Relaxed crystal structures

BiSnGeO5 (P4/mmm), relaxed in r2SCAN+rVV10:
{"group": "P4/mmm", "cell": {"a": 5.518, "c": 7.732}, "sites": [["Bi", "2e", 0, 0.5, 0.5], ["Sn", "2g", 0, 0, 0.2458], ["Ge", "2h", 0.5, 0.5, 0.2237], ["O", "1a", 0, 0, 0], ["O", "1c", 0.5, 0.5, 0], ["O", "8r", 0.2698, 0.2698, 0.3023]]}

BiSnGeO5 (P21), relaxed in r2SCAN+rVV10:
{"group": "P2_1", "cell": {"a": 7.881, "b": 11.732, "c": 5.384, "beta": 110.12}, "sites": [["Sn", "2a", 0.9578, 0.112, 0.8587], ["Sn", "2a", 0.5989, 0.0963, 0.1163], ["Ge", "2a", 0.2945, 0.1535, 0.4378], ["O", "2a", 0.4531, 0.0902, 0.7138], ["O", "2a", 0.4032, 0.1787, 0.2059], ["O", "2a", 0.1001, 0.0713, 0.3019], ["O", "2a", 0.2289, 0.2914, 0.4833], ["O", "2a", 0.7824, 0.0048, -0.0157], ["Bi", "2a", 0.5854, 0.9122, 0.6131], ["Bi", "2a", 0.9831, 0.9052, 0.3755], ["Ge", "2a", 0.2712, 0.868, 1.0304], ["O", "2a", 0.0983, 0.953, 0.8086], ["O", "2a", 0.2528, 0.8491, 0.3413], ["O", "2a", 0.485, 0.9342, 0.126], ["O", "2a", 0.2536, 0.7384, 0.866], ["O", "2a", 0.7583, 0.0341, 0.4822]]}

BiSnGeO5 (I41), relaxed in r2SCAN+rVV10:
{"group": "I4_1", "cell": {"a": 7.262, "c": 30.144}, "sites": [["Sn", "8b", 0.2599, 0.0405, 0.043], ["Bi", "8b", 0.501, 0.249, 0.134], ["Bi", "8b", 0.2505, 0.5383, 0.2263], ["Ge", "8b", 0.26, 0.4993, 0.0534], ["Sn", "8b", 0.0025, 0.2488, 0.136], ["Ge", "8b", 0.2621, 0.0026, 0.2186], ["O", "4a", 0.5, 0, 0.0824], ["O", "4a", 0.5, 0.5, 0.1841], ["O", "4a", 0.5, 0.5, 0.0784], ["O", "4a", 0.5, 0.5, 0.9435], ["O", "4a", 0, 0.5, 0.1669], ["O", "4a", 0, 0.5, 0.0296], ["O", "4a", 0, 0, 0.1089], ["O", "4a", 0, 0, 0.2421], ["O", "8b", 0.3218, 0.3067, 0.0127], ["O", "8b", 0.3076, 0.6743, 0.0094], ["O", "8b", 0.2134, 0.2958, 0.0908], ["O", "8b", 0.2102, 0.6767, 0.0955], ["O", "8b", 0.2134, 0.1895, 0.1787], ["O", "8b", 0.21, 0.7989, 0.1815]]}

BiSnGeO5 (Pnn2), relaxed in r2SCAN+rVV10:
{"group": "Pnn2", "cell": {"a": 9.043, "b": 9.277, "c": 9.804}, "sites": [["Sn", "4c", 0.1543, 0.1524, 0.135], ["Bi", "4c", 0.1368, 0.8744, 0.8539], ["Bi", "4c", 0.7356, 0.7497, 0.7854], ["O", "4c", 0.8882, 0.8861, 0.9278], ["Ge", "4c", 0.1538, 0.5003, 0.0597], ["Ge", "4c", 0.0105, 0.1552, 0.5546], ["Sn", "2b", 0, 0.5, 0.7372], ["Sn", "2b", 0, 0.5, 0.4214], ["O", "4c", 0.3437, 0.0039, 0.0808], ["O", "4c", 0.0021, 0.3647, 0.0725], ["O", "2a", 0, 0, 0.4471], ["O", "2a", 0, 0, 0.707], ["O", "4c", 0.3329, 0.9903, 0.3722], ["O", "4c", 0.3354, 0.0115, 0.7737], ["O", "4c", 0.2908, 0.342, 1.0877], ["O", "4c", 0.284, 0.6553, 0.0739], ["O", "4c", 0.9965, 0.2836, 0.4175], ["O", "4c", 0.0113, 0.2764, 0.7142]]}

BiSnGeO5 (P1), relaxed in r2SCAN+rVV10:
{"group": "P1", "cell": {"a": 7.199, "b": 10.252, "c": 12.576, "alpha": 65.63, "beta": 73.05, "gamma": 89.91}, "sites": [["Bi", "1a", 0.25, 0.125, 0], ["Bi", "1a", 0.7228, 0.0818, 0.0418], ["Bi", "1a", 0.3997, 0.3155, 0.1678], ["Sn", "1a", 0.2852, 0.0822, 0.4909], ["Sn", "1a", 0.8656, 0.7985, 0.6783], ["Bi", "1a", 0.3813, 0.7319, 0.6872], ["Bi", "1a", 0.0862, 0.9444, 0.8383], ["Bi", "1a", 0.9322, 0.7454, 0.1764], ["Bi", "1a", 0.5426, 0.413, 0.3873], ["Sn", "1a", 0.0521, 0.3848, 0.3842], ["Bi", "1a", 0.7729, 0.5949, 0.5303], ["Sn", "1a", 0.6327, 0.461, 0.8429], ["Sn", "1a", 0.0752, 0.9302, 0.3496], ["Ge", "1a", 0.5791, 0.9207, 0.3565], ["Sn", "1a", 0.906, 0.2685, 0.1834], ["Ge", "1a", 0.7371, 0.0984, 0.5233], ["Ge", "1a", 0.7505, 0.6038, 0.0131], ["Ge", "1a", 0.2434, 0.6091, 0.0052], ["Ge", "1a", 0.577, 0.9288, 0.8547], ["Sn", "1a", 0.41, 0.7568, 0.1841], ["Ge", "1a", 0.4096, 0.2598, 0.6914], ["Sn", "1a", 0.9045, 0.2585, 0.6929], ["Ge", "1a", 0.2479, 0.5947, 0.5182], ["Ge", "1a", 0.0743, 0.4294, 0.8527], ["O", "1a", -0.0069, -0.0302, 0.0176], ["O", "1a", 0.5006, 0.2721, 0.0083], ["O", "1a", 0.1594, 0.8852, 0.6576], ["O", "1a", 0.8161, 0.5184, 0.3846], ["O", "1a", 0.3352, -0.0149, 0.3659], ["O", "1a", 0.353, 0.6045, 0.3608], ["O", "1a", 0.4496, 0.7346, 0.4907], ["O", "1a", 0.0683, 0.7235, 0.4794], ["O", "1a", 0.177, 0.8655, 0.2134], ["O", "1a", 0.5896, 0.8784, 0.221], ["O", "1a", 0.8255, 0.256, 0.3595], ["O", "1a", 0.8068, 0.8419, 0.3668], ["O", "1a", 0.948, -0.0081, 0.49], ["O", "1a", 0.5657, -0.0061, 0.4843], ["O", "1a", 0.698, 0.1056, 0.2249], ["O", "1a", 0.1163, 0.134, 0.2135], ["O", "1a", -0.0057, 0.6749, 0.0132], ["O", "1a", -0.0005, 0.2689, 0.0107], ["O", "1a", 0.1405, 0.4206, 0.1253], ["O", "1a", 0.7193, 0.414, 0.1411], ["O", "1a", 0.8602, 0.5294, 0.8969], ["O", "1a", 0.2356, 0.551, 0.8806], ["O", "1a", 0.504, 0.9241, 0.0113], ["O", "1a", 0.4931, 0.5386, 0.0124], ["O", "1a", 0.6416, 0.6559, 0.1411], ["O", "1a", 0.2203, 0.6601, 0.1363], ["O", "1a", 0.3674, 0.7921, 0.8807], ["O", "1a", 0.7585, 0.7863, 0.8788], ["O", "1a", 0.6444, 0.3349, 0.6884], ["O", "1a", 0.6702, 0.9558, 0.6873], ["O", "1a", 0.7971, 0.0576, 0.8264], ["O", "1a", 0.4014, 0.0727, 0.8196], ["O", "1a", 0.5331, 0.2048, 0.5606], ["O", "1a", 0.9109, 0.2075, 0.5518], ["O", "1a", 0.1731, 0.575, 0.6853], ["O", "1a", 0.1673, 0.1825, 0.6969], ["O", "1a", 0.2748, 0.3155, 0.8189], ["O", "1a", 0.8847, 0.3404, 0.8186], ["O", "1a", 0.0304, 0.4585, 0.5494], ["O", "1a", 0.4095, 0.442, 0.5578]]}

BiSnGeO5 (P1), relaxed in r2SCAN+rVV10:
{"group": "P1", "cell": {"a": 7.166, "b": 7.172, "c": 16.28, "alpha": 77.38, "beta": 77.55, "gamma": 90.68}, "sites": [["Sn", "1a", 0.208, 0.98, 0.08], ["Bi", "1a", 0.7188, 0.996, 0.1032], ["Bi", "1a", 0.3271, 0.1177, 0.2736], ["Bi", "1a", 0.3605, 0.6291, 0.2539], ["Sn", "1a", -0.0263, 0.3246, 0.4251], ["Bi", "1a", 0.4972, 0.317, 0.4409], ["Bi", "1a", 0.6956, 0.9448, 0.578], ["Sn", "1a", 0.6737, 0.3942, 0.6164], ["Bi", "1a", 0.8531, 0.6494, 0.7629], ["Bi", "1a", 0.3522, 0.6454, 0.7659], ["Bi", "1a", 0.0041, 0.7557, 0.9502], ["Sn", "1a", 0.0286, 0.2449, 0.9134], ["Sn", "1a", 0.1795, 0.4504, 0.103], ["Ge", "1a", 0.6802, 0.4617, 0.1], ["Ge", "1a", 0.8454, 0.1205, 0.2686], ["Ge", "1a", 0.8475, 0.6235, 0.2629], ["Ge", "1a", 0.5181, 0.798, 0.4269], ["Sn", "1a", 0.0191, 0.7857, 0.432], ["Sn", "1a", 0.1792, 0.4511, 0.601], ["Ge", "1a", 0.1872, 0.9527, 0.6009], ["Ge", "1a", 0.8487, 0.1192, 0.7658], ["Ge", "1a", 0.3498, 0.1194, 0.7653], ["Ge", "1a", 0.5193, 0.7874, 0.9296], ["Sn", "1a", 0.5228, 0.2883, 0.9301], ["O", "1a", 0.407, 0.9369, 0.1629], ["O", "1a", 0.2736, 0.3366, 0.3649], ["O", "1a", 0.6552, 0.6564, 0.6646], ["O", "1a", 0.0539, 0.5545, 0.8653], ["O", "1a", 0.4185, 0.4396, 0.1545], ["O", "1a", 0.5489, 0.5768, 0.8744], ["O", "1a", 0.2776, 0.2795, 0.0214], ["O", "1a", 0.2859, 0.6787, 0.0024], ["O", "1a", 0.6574, 0.2956, 0.0287], ["O", "1a", 0.6717, 0.6817, 0.0099], ["O", "1a", 0.8327, 0.3532, 0.3039], ["O", "1a", 0.9428, 0.4971, 0.0543], ["O", "1a", 0.7095, 0.2177, 0.1794], ["O", "1a", 0.6954, 0.6151, 0.1811], ["O", "1a", 0.0884, 0.1942, 0.1873], ["O", "1a", 0.093, 0.6212, 0.1881], ["O", "1a", 0.7307, 0.7828, 0.4767], ["O", "1a", 0.8422, 0.8921, 0.2278], ["O", "1a", 0.6123, 0.6246, 0.3502], ["O", "1a", 0.6119, 0.0353, 0.3503], ["O", "1a", -0.0036, 0.6185, 0.3472], ["O", "1a", 0.0126, 0.0365, 0.3442], ["O", "1a", 0.1564, 0.6859, 0.6561], ["O", "1a", 0.3051, 0.829, 0.3753], ["O", "1a", 0.0222, 0.5277, 0.5103], ["O", "1a", 0.0216, 0.9162, 0.5307], ["O", "1a", 0.4107, 0.5621, 0.5018], ["O", "1a", 0.4166, 0.928, 0.5186], ["O", "1a", 0.0811, 0.1117, 0.8026], ["O", "1a", 0.2245, 0.2119, 0.5528], ["O", "1a", 0.9423, 0.9668, 0.6854], ["O", "1a", 0.9209, 0.3556, 0.6833], ["O", "1a", 0.341, 0.9637, 0.684], ["O", "1a", 0.3556, 0.3586, 0.6842], ["O", "1a", 0.4879, -0.003, 0.9802], ["O", "1a", 0.6176, 0.1492, 0.7285], ["O", "1a", 0.3612, 0.8839, 0.8455], ["O", "1a", 0.3421, 0.2725, 0.8484], ["O", "1a", 0.7578, 0.8849, 0.8481], ["O", "1a", 0.7774, 0.2741, 0.8479]]}

BiSnGeO5 (P1), relaxed in r2SCAN+rVV10:
{"group": "P1", "cell": {"a": 7.218, "b": 7.224, "c": 17.698, "alpha": 90.2, "beta": 89.75, "gamma": 120.02}, "sites": [["Bi", "1a", 0.5, 0, 0.005], ["Bi", "1a", 0.005, 0.4898, -0.0037], ["Bi", "1a", 0.5057, 0.4978, -0.0359], ["Sn", "1a", 0.3715, 0.6458, 0.1657], ["Sn", "1a", 0.1242, 0.3133, 0.3066], ["Bi", "1a", 0.639, 0.7463, 0.3333], ["Bi", "1a", 0.2064, 0.85, 0.3111], ["Bi", "1a", 0.0367, 0.0082, 0.4875], ["Bi", "1a", 0.8066, 0.6531, 0.6624], ["Bi", "1a", 0.371, 0.1154, 0.6564], ["Sn", "1a", 0.892, 0.202, 0.6567], ["Sn", "1a", 0.7057, 0.2901, 0.8106], ["Sn", "1a", 0.0056, -0.0159, -0.0136], ["Sn", "1a", 0.835, 0.6464, 0.1567], ["Ge", "1a", 0.3341, 0.1553, 0.1574], ["Ge", "1a", 0.8346, 0.151, 0.155], ["Ge", "1a", 0.6746, 0.3068, 0.3237], ["Ge", "1a", 0.5072, -0.0271, 0.4857], ["Sn", "1a", 0.0066, 0.479, 0.486], ["Ge", "1a", 0.5136, 0.4752, 0.4923], ["Ge", "1a", 0.3421, 0.6436, 0.6504], ["Ge", "1a", 0.1772, 0.3184, 0.8164], ["Ge", "1a", 0.6742, 0.8227, 0.817], ["Sn", "1a", 0.1779, 0.8183, 0.8201], ["O", "1a", -0.0021, -0.0168, 0.3506], ["O", "1a", 0.0251, -0.004, 0.6241], ["O", "1a", 0.3427, 0.6693, 0.0503], ["O", "1a", 0.6773, 0.3336, 0.9261], ["O", "1a", 0.8644, 0.1175, 0.0485], ["O", "1a", 0.8639, 0.6939, 0.0421], ["O", "1a", 0.2756, 0.1136, 0.0525], ["O", "1a", 0.8833, 0.1137, 0.7987], ["O", "1a", 0.8694, 0.7356, 0.792], ["O", "1a", 0.2693, 0.1274, 0.7922], ["O", "1a", 0.1561, 0.8402, 0.9342], ["O", "1a", 0.1546, 0.2542, 0.9226], ["O", "1a", 0.7346, 0.8391, 0.9223], ["O", "1a", 0.1401, 0.8727, 0.1839], ["O", "1a", 0.1201, 0.2274, 0.1798], ["O", "1a", 0.7261, 0.8582, 0.1711], ["O", "1a", 0.5756, 0.4485, 0.3891], ["O", "1a", 0.5398, 0.0502, 0.3797], ["O", "1a", 0.9321, 0.4188, 0.3755], ["O", "1a", 0.5121, 0.4463, 0.1416], ["O", "1a", 0.5473, 0.0803, 0.1306], ["O", "1a", 0.9368, 0.4386, 0.1282], ["O", "1a", 0.81, 0.1972, 0.2588], ["O", "1a", 0.795, 0.575, 0.2702], ["O", "1a", 0.4166, 0.1766, 0.2645], ["O", "1a", 0.7982, 0.1549, 0.5086], ["O", "1a", 0.7998, 0.5812, 0.5186], ["O", "1a", 0.4198, 0.1797, 0.5148], ["O", "1a", 0.2217, 0.7884, 0.7057], ["O", "1a", 0.2026, 0.3922, 0.7122], ["O", "1a", 0.5966, 0.7671, 0.7108], ["O", "1a", 0.2155, 0.7927, 0.4575], ["O", "1a", 0.2212, 0.3664, 0.4688], ["O", "1a", 0.5852, 0.7607, 0.4593], ["O", "1a", 0.4801, 0.5236, 0.5957], ["O", "1a", 0.4432, 0.8866, 0.5879], ["O", "1a", 0.0865, 0.4999, 0.5969], ["O", "1a", 0.4574, 0.5384, 0.8431], ["O", "1a", 0.4991, 0.9379, 0.8358], ["O", "1a", 0.0621, 0.4993, 0.8398]]}

BiSnGeO5 (P1), relaxed in r2SCAN+rVV10:
{"group": "P1", "cell": {"a": 6.883, "b": 5.353, "c": 7.91, "alpha": 109.25, "beta": 117.51, "gamma": 97.37}, "sites": [["Sn", "1a", 0.12, 0.62, 0.24], ["Bi", "1a", 0.7923, 0.3772, 0.6729], ["Sn", "1a", 0.2041, 0.072, 0.931], ["Bi", "1a", 0.7401, 0.9635, 0.0387], ["Ge", "1a", 0.2563, 0.31, 0.5858], ["Ge", "1a", 0.6817, 0.722, 0.3499], ["O", "1a", -0.0522, 0.239, -0.0395], ["O", "1a", 0.0217, 0.7953, 0.0302], ["O", "1a", 0.0678, 0.3464, 0.3596], ["O", "1a", 0.3057, 0.9866, 0.5092], ["O", "1a", 0.1509, 0.3423, 0.7525], ["O", "1a", 0.5221, 0.5753, 0.7206], ["O", "1a", 0.8688, 0.7419, 0.6014], ["O", "1a", 0.6648, 0.0407, 0.3425], ["O", "1a", 0.7813, 0.6123, 0.1758], ["O", "1a", 0.3986, 0.5055, 0.245]]}

BiSnGeO5 (C2/c), relaxed in r2SCAN+rVV10:
{"group": "C2/c", "cell": {"a": 11.015, "b": 15.561, "c": 5.626, "beta": 108.22}, "sites": [["Bi", "4e", 0, 0.2106, 0.25], ["Bi", "4e", 0, 0.576, 0.25], ["Sn", "4c", 0.25, 0.25, 0], ["Sn", "4e", 0, 0.9275, 0.25], ["Ge", "8f", 0.208, 0.3785, 0.4492], ["O", "8f", 0.1069, 0.1689, 0.9791], ["O", "8f", 0.1193, 0.4689, 0.4884], ["O", "8f", 0.1279, 0.11, 0.484], ["O", "8f", 0.1464, 0.3405, 0.1375], ["O", "8f", 0.1605, 0.3014, 0.6376]]}

BiSnGeO5 (C2/c), relaxed in r2SCAN:
{"group": "C2/c", "cell": {"a": 11.044, "b": 15.661, "c": 5.654, "beta": 108.06}, "sites": [["Bi", "4e", 0, 0.2102, 0.25], ["Bi", "4e", 0, 0.5748, 0.25], ["Sn", "4c", 0.25, 0.25, 0], ["Sn", "4e", 0, 0.9258, 0.25], ["Ge", "8f", 0.2078, 0.3778, 0.4496], ["O", "8f", 0.1065, 0.1698, 0.9783], ["O", "8f", 0.1186, 0.4681, 0.4858], ["O", "8f", 0.1283, 0.1108, 0.4827], ["O", "8f", 0.1474, 0.3401, 0.1394], ["O", "8f", 0.1607, 0.3021, 0.6396]]}
